Relaxed crystal structures

MnSb2 (Pnnm), no spin, relaxed in r2SCAN:
{"group": "Pnnm", "cell": {"a": 5.823, "b": 6.551, "c": 3.234}, "sites": [["Mn", "2a", 0, 0, 0], ["Sb", "4g", 0.1994, 0.3542, 0]]}

BaPdSb (P63/mmc), relaxed in r2SCAN:
{"group": "P6_3/mmc", "cell": {"a": 4.594, "c": 9.925}, "sites": [["Ba", "2a", 0, 0, 0], ["Pd", "2c", "1/3", "2/3", 0.25], ["Sb", "2d", "1/3", "2/3", 0.75]]}

Cr2MnSb3 (P63/mcm), relaxed in r2SCAN:
{"group": "P6_3/mcm", "cell": {"a": 6.988, "c": 6.082}, "sites": [["Mn", "2b", 0, 0, 0], ["Cr", "4d", "1/3", "2/3", 0], ["Sb", "6g", 0.3349, 0, 0.25]]}

V2RhSb3 (R-3c), relaxed in r2SCAN:
{"group": "R-3c", "cell": {"a": 6.921, "c": 17.822}, "sites": [["V", "12c", 0, 0, 0.3329], ["Rh", "6b", 0, 0, 0], ["Sb", "18e", 0.3403, 0, 0.25]]}

VMn2Sb3 (R-3c), relaxed in r2SCAN:
{"group": "R-3c", "cell": {"a": 7.078, "c": 17.899}, "sites": [["Mn", "12c", 0, 0, 0.3311], ["V", "6b", 0, 0, 0], ["Sb", "18e", 0.3384, 0, 0.25]]}

VMn2Sb3 (P63/mmc), relaxed in r2SCAN:
{"group": "P6_3/mmc", "cell": {"a": 4.185, "c": 16.941}, "sites": [["V", "2a", 0, 0, 0], ["Mn", "4e", 0, 0, 0.1632], ["Sb", "4f", "1/3", "2/3", 0.0835], ["Sb", "2d", "1/3", "2/3", 0.75]]}

TiVPdSb3 (R3c), relaxed in r2SCAN:
{"group": "R3c", "cell": {"a": 7.136, "c": 17.644}, "sites": [["Ti", "6a", 0, 0, 0.335], ["V", "6a", 0, 0, 0.173], ["Pd", "6a", 0, 0, -0.0011], ["Sb", "18b", 0.3398, -0.0054, 0.2516]]}

VCrFeSb3 (R3c), relaxed in r2SCAN:
{"group": "R3c", "cell": {"a": 7.153, "c": 16.828}, "sites": [["V", "6a", 0, 0, 0.336], ["Cr", "6a", 0, 0, 0.1653], ["Fe", "6a", 0, 0, -0.001], ["Sb", "18b", 0.3335, -0.0013, 0.2505]]}
